Relaxed structures from a DFT study of Mg in place of Ga paired with O in place of N at the 180° domain wall on (21-30) in wurtzite GaN

They can include metastable forms and reference structures, such as a clean host or a free molecule. Learned potentials proposed many of the starting structures, and made any amorphous part.

The defect with the wall at one place (Ga107MgN107O), relaxed in r2SCAN+rVV10:
216
Lattice="10.3488 0 0 0 8.4054 0 -0.0001 2.9988 28.1843" pbc="T T T"
N 2.785 0.243 0.394
N 7.96 0.243 0.394
Ga 4.761 0.26 0.398
Ga 9.935 0.26 0.398
N 0.197 2.03 0.746
Ga 2.173 2.012 0.744
N 5.371 2.031 0.746
Ga 7.348 2.012 0.744
N 2.779 5.656 1.443
N 7.953 5.656 1.443
Ga 4.759 5.661 1.452
Ga 9.933 5.661 1.452
Ga 2.15 7.442 1.747
Ga 7.324 7.442 1.747
N 0.211 7.451 1.763
N 5.385 7.451 1.763
Ga 4.735 2.649 2.448
Ga 9.909 2.649 2.448
N 2.793 2.65 2.458
N 7.967 2.65 2.458
N 0.206 4.441 2.806
Ga 2.149 4.447 2.792
N 5.38 4.442 2.806
Ga 7.324 4.447 2.793
N 2.787 8.051 3.49
Ga 4.734 8.055 3.494
N 7.961 8.051 3.491
Ga 9.908 8.054 3.493
N 0.2 1.447 3.84
Ga 2.148 1.444 3.837
N 5.374 1.448 3.841
Ga 7.322 1.444 3.838
N 2.785 5.046 4.533
Ga 4.733 5.047 4.534
N 7.96 5.046 4.534
Ga 9.907 5.047 4.534
N 0.199 6.848 4.876
Ga 2.149 6.849 4.871
N 5.373 6.849 4.877
Ga 7.323 6.849 4.872
N 2.785 2.047 5.572
Ga 4.734 2.046 5.569
N 7.959 2.046 5.573
Ga 9.907 2.046 5.567
N 0.197 3.846 5.92
Ga 2.146 3.847 5.914
N 5.371 3.847 5.92
Ga 7.32 3.847 5.916
N 2.783 7.449 6.609
Ga 4.732 7.449 6.607
N 7.957 7.449 6.61
Ga 9.906 7.448 6.605
N 0.197 0.843 6.956
Ga 2.146 0.844 6.952
N 5.37 0.845 6.958
Ga 7.318 0.844 6.955
Ga 4.731 4.447 7.649
Ga 9.904 4.447 7.647
N 2.782 4.447 7.65
N 7.956 4.447 7.652
N 0.195 6.248 7.994
Ga 2.145 6.248 7.991
N 5.368 6.249 7.997
Ga 7.316 6.248 7.992
N 2.781 1.445 8.688
Ga 4.731 1.446 8.687
N 7.955 1.445 8.692
Ga 9.902 1.447 8.678
N 0.194 3.245 9.036
Ga 2.144 3.246 9.033
N 5.367 3.247 9.036
Ga 7.316 3.247 9.036
N 2.78 6.85 9.726
Ga 4.731 6.849 9.729
N 7.952 6.849 9.728
Ga 9.897 6.847 9.718
N 0.193 8.646 10.072
Ga 2.145 8.649 10.067
Ga 7.313 8.648 10.076
N 5.365 8.652 10.077
N 2.779 3.847 10.765
Ga 4.731 3.844 10.77
N 7.955 3.848 10.769
Ga 9.901 3.844 10.765
Ga 2.146 5.646 11.108
N 5.364 5.647 11.115
Ga 7.311 5.65 11.116
N 0.194 5.651 11.107
N 7.96 9.245 11.815
N 2.765 9.256 11.803
Ga 4.73 9.256 11.811
Ga 9.886 9.293 11.758
N 0.192 2.647 12.163
N 5.368 2.647 12.154
Ga 2.142 2.658 12.16
Ga 7.315 2.652 12.163
N 2.767 6.244 12.843
Ga 9.883 6.198 12.828
N 7.959 6.26 12.844
Ga 4.729 6.245 12.851
O 0.228 8.028 13.101
Ga 2.22 8.045 13.189
N 5.339 8.049 13.191
Ga 7.292 8.054 13.216
N 2.794 3.261 13.875
Ga 4.733 3.251 13.902
N 7.956 3.259 13.885
Ga 9.902 3.263 13.922
N 0.197 5.084 14.227
N 5.377 5.05 14.23
Ga 2.14 5.044 14.254
Ga 7.318 5.048 14.255
N 2.765 8.646 14.925
N 7.908 8.643 14.914
Ga 4.727 8.661 14.957
Mg 9.922 8.66 14.96
Ga 7.339 2.017 15.241
Ga 2.152 2.054 15.245
N 5.343 2.046 15.253
N 0.214 2.118 15.25
N 2.793 5.652 15.944
Ga 4.761 5.68 15.956
N 7.945 5.657 15.956
Ga 9.929 5.681 15.98
Ga 2.155 7.415 16.313
Ga 7.343 7.443 16.285
N 5.351 7.452 16.308
N 0.221 7.394 16.354
N 2.252 2.639 17.097
N 7.405 2.635 17.083
Ga 0.264 2.661 17.09
Ga 5.433 2.659 17.098
Ga 2.853 4.409 17.444
N 4.831 4.434 17.441
Ga 8.017 4.404 17.443
N 9.987 4.42 17.455
N 2.26 8.06 18.148
N 7.415 8.05 18.135
Ga 0.269 8.043 18.153
Ga 5.436 8.059 18.152
Ga 8.052 9.835 18.44
Ga 2.878 9.842 18.453
N 9.99 9.843 18.457
N 4.818 9.851 18.463
Ga 0.284 5.049 19.148
Ga 5.463 5.049 19.15
N 7.402 5.047 19.155
N 2.228 5.052 19.152
Ga 2.874 6.848 19.495
N 4.818 6.84 19.507
Ga 8.048 6.845 19.49
N 9.989 6.838 19.52
N 7.412 10.448 20.185
Ga 0.287 10.45 20.189
N 2.235 10.451 20.193
Ga 5.466 10.454 20.195
Ga 2.872 3.844 20.535
N 4.821 3.846 20.537
Ga 8.05 3.841 20.535
N 9.997 3.844 20.54
Ga 0.287 7.446 21.24
N 2.235 7.446 21.236
Ga 5.463 7.447 21.236
N 7.409 7.445 21.231
Ga 2.871 9.248 21.573
N 4.822 9.248 21.577
Ga 8.047 9.247 21.57
N 9.997 9.248 21.578
Ga 0.285 4.443 22.269
N 2.235 4.446 22.27
Ga 5.46 4.444 22.268
N 7.409 4.444 22.268
Ga 2.873 6.246 22.616
N 4.822 6.245 22.619
Ga 8.048 6.245 22.613
N 9.996 6.243 22.624
Ga 0.284 9.848 23.311
N 2.235 9.848 23.312
Ga 5.459 9.848 23.31
N 7.409 9.848 23.31
Ga 2.875 3.244 23.648
Ga 8.049 3.243 23.647
N 4.822 3.245 23.656
N 9.997 3.245 23.657
Ga 0.286 6.847 24.349
Ga 5.461 6.847 24.347
N 7.409 6.843 24.35
N 2.235 6.843 24.352
Ga 2.875 8.642 24.689
N 4.823 8.646 24.698
Ga 8.05 8.642 24.687
N 9.997 8.646 24.699
Ga 0.286 3.844 25.391
N 2.229 3.85 25.384
Ga 5.461 3.844 25.39
N 7.404 3.849 25.383
Ga 2.875 5.642 25.736
N 4.817 5.64 25.733
Ga 8.05 5.642 25.735
N 9.991 5.64 25.735
N 2.225 9.245 26.427
N 7.4 9.245 26.426
Ga 0.286 9.255 26.436
Ga 5.461 9.255 26.435
Ga 2.853 11.035 26.731
N 4.832 11.04 26.746
Ga 8.027 11.035 26.731
N 10.007 11.04 26.747
Ga 0.264 6.279 27.441
N 2.241 6.26 27.445
Ga 5.439 6.279 27.44
N 7.415 6.26 27.445
Ga 2.851 8.031 27.785
N 4.827 8.049 27.796
Ga 8.026 8.031 27.784
N 10.001 8.048 27.796

The defect with the wall at one place (Ga107MgN107O), relaxed in r2SCAN+rVV10:
216
Lattice="10.3488 0 0 0 8.4054 0 -0.0001 2.9988 28.1843" pbc="T T T"
N 2.785 0.242 0.394
N 7.96 0.243 0.394
Ga 4.761 0.26 0.398
Ga 9.935 0.26 0.399
N 0.197 2.03 0.745
Ga 2.173 2.012 0.743
N 5.371 2.031 0.745
Ga 7.348 2.012 0.743
N 2.779 5.656 1.444
N 7.954 5.656 1.444
Ga 4.759 5.661 1.452
Ga 9.933 5.661 1.452
Ga 2.15 7.442 1.747
Ga 7.324 7.442 1.747
N 0.211 7.451 1.763
N 5.385 7.451 1.763
Ga 4.735 2.649 2.447
Ga 9.909 2.649 2.447
N 2.793 2.65 2.457
N 7.968 2.65 2.458
N 0.206 4.441 2.806
Ga 2.15 4.447 2.793
N 5.381 4.441 2.806
Ga 7.324 4.447 2.793
N 2.787 8.051 3.491
Ga 4.734 8.054 3.494
N 7.961 8.051 3.491
Ga 9.908 8.054 3.494
N 0.2 1.447 3.84
Ga 2.149 1.443 3.837
N 5.375 1.448 3.84
Ga 7.323 1.443 3.838
N 2.786 5.046 4.534
Ga 4.734 5.047 4.535
N 7.96 5.046 4.534
Ga 9.908 5.046 4.534
N 0.199 6.848 4.876
Ga 2.15 6.848 4.871
N 5.373 6.848 4.877
Ga 7.323 6.848 4.872
N 2.785 2.046 5.571
Ga 4.735 2.046 5.569
N 7.96 2.046 5.573
Ga 9.908 2.046 5.567
N 0.198 3.845 5.92
Ga 2.147 3.847 5.915
N 5.372 3.846 5.92
Ga 7.321 3.846 5.916
N 2.784 7.448 6.609
Ga 4.733 7.449 6.608
N 7.958 7.448 6.611
Ga 9.907 7.447 6.605
N 0.198 0.843 6.955
Ga 2.147 0.844 6.952
N 5.371 0.844 6.957
Ga 7.319 0.844 6.954
Ga 4.732 4.447 7.65
Ga 9.905 4.446 7.648
N 2.783 4.446 7.651
N 7.957 4.446 7.653
N 0.196 6.247 7.995
Ga 2.146 6.247 7.992
N 5.369 6.248 7.997
Ga 7.317 6.247 7.993
N 2.782 1.445 8.687
Ga 4.732 1.446 8.686
N 7.956 1.444 8.691
Ga 9.903 1.446 8.677
N 0.195 3.244 9.038
Ga 2.145 3.246 9.035
N 5.369 3.246 9.037
Ga 7.317 3.247 9.037
N 2.781 6.849 9.728
Ga 4.732 6.848 9.729
N 7.953 6.848 9.729
Ga 9.898 6.845 9.719
N 0.195 8.645 10.07
Ga 2.146 8.649 10.065
Ga 7.314 8.648 10.075
N 5.366 8.651 10.075
N 2.78 3.846 10.768
Ga 4.732 3.845 10.771
N 7.956 3.847 10.771
Ga 9.902 3.843 10.767
N 0.195 5.65 11.109
Ga 2.147 5.646 11.111
N 5.365 5.647 11.117
Ga 7.313 5.649 11.117
N 7.961 9.245 11.812
N 2.767 9.256 11.8
Ga 4.73 9.255 11.807
Ga 9.887 9.291 11.754
N 0.194 2.643 12.165
N 5.37 2.645 12.155
Ga 2.146 2.657 12.166
Ga 7.319 2.651 12.169
N 2.768 6.246 12.847
Ga 9.886 6.194 12.834
N 7.96 6.262 12.847
Ga 4.731 6.243 12.857
O 0.229 8.028 13.097
Ga 2.221 8.05 13.189
N 5.339 8.051 13.187
Ga 7.293 8.059 13.215
N 2.791 3.253 13.882
Ga 4.734 3.252 13.897
N 7.954 3.252 13.89
Ga 9.905 3.262 13.919
Ga 2.141 5.042 14.248
Ga 7.318 5.047 14.248
N 0.195 5.084 14.235
N 5.371 5.053 14.238
N 2.761 8.655 14.923
Ga 4.729 8.654 14.949
N 7.903 8.652 14.911
Mg 9.923 8.655 14.946
N 5.363 2.049 15.275
Ga 7.317 2.026 15.284
N 0.229 2.121 15.276
Ga 2.132 2.066 15.294
N 2.8 5.634 15.97
N 7.964 5.643 15.974
Ga 4.733 5.654 15.993
Ga 9.908 5.657 16.018
N 0.212 7.389 16.341
Ga 2.149 7.42 16.298
N 5.344 7.441 16.297
Ga 7.342 7.446 16.271
N 2.791 2.662 16.997
Ga 4.76 2.683 16.996
N 7.951 2.653 16.99
Ga 9.936 2.669 16.985
Ga 2.16 4.427 17.341
Ga 7.348 4.425 17.337
N 5.373 4.451 17.345
N 0.188 4.435 17.363
Ga 0.264 8.046 18.137
N 7.407 8.041 18.124
N 2.252 8.053 18.136
Ga 5.434 8.062 18.137
Ga 2.854 9.818 18.485
N 4.832 9.838 18.48
Ga 8.026 9.809 18.477
N 10 9.824 18.48
Ga 0.261 5.061 19.195
N 2.244 5.057 19.18
Ga 5.441 5.06 19.19
N 7.42 5.051 19.178
Ga 2.874 6.843 19.488
N 4.814 6.848 19.502
Ga 8.047 6.839 19.483
N 9.984 6.847 19.517
Ga 0.285 10.449 20.181
N 2.229 10.456 20.195
Ga 5.465 10.453 20.186
N 7.406 10.451 20.192
Ga 2.872 3.847 20.529
N 4.816 3.84 20.541
Ga 8.049 3.842 20.529
N 9.991 3.836 20.546
N 2.235 7.45 21.231
N 7.408 7.449 21.227
Ga 0.287 7.453 21.239
Ga 5.462 7.453 21.234
Ga 2.872 9.248 21.576
Ga 8.048 9.246 21.576
N 4.821 9.252 21.578
N 9.996 9.252 21.581
Ga 0.286 4.443 22.274
N 2.234 4.445 22.27
Ga 5.461 4.444 22.271
N 7.408 4.443 22.268
Ga 2.871 6.247 22.611
N 4.821 6.246 22.615
Ga 8.046 6.245 22.609
N 9.995 6.244 22.62
Ga 0.284 9.849 23.312
N 2.234 9.85 23.313
Ga 5.458 9.849 23.311
N 7.408 9.849 23.311
Ga 2.874 3.246 23.648
Ga 8.049 3.245 23.648
N 4.822 3.246 23.656
N 9.996 3.245 23.659
Ga 0.286 6.847 24.347
N 2.234 6.844 24.349
Ga 5.46 6.848 24.344
N 7.408 6.843 24.347
Ga 2.875 8.642 24.688
N 4.822 8.646 24.698
Ga 8.049 8.642 24.688
N 9.996 8.646 24.7
Ga 0.286 3.845 25.392
Ga 5.46 3.845 25.391
N 7.403 3.85 25.384
N 2.229 3.85 25.385
Ga 2.875 5.643 25.735
N 4.817 5.641 25.732
Ga 8.049 5.643 25.734
N 9.991 5.641 25.734
N 2.225 9.245 26.427
N 7.4 9.245 26.426
Ga 0.286 9.255 26.436
Ga 5.461 9.255 26.435
Ga 2.852 11.036 26.731
N 4.832 11.04 26.746
Ga 8.027 11.035 26.731
N 10.006 11.04 26.747
Ga 0.264 6.279 27.44
N 2.24 6.26 27.445
Ga 5.439 6.279 27.439
N 7.415 6.26 27.444
Ga 2.851 8.031 27.785
N 4.827 8.049 27.796
Ga 8.025 8.031 27.785
N 10.001 8.049 27.796
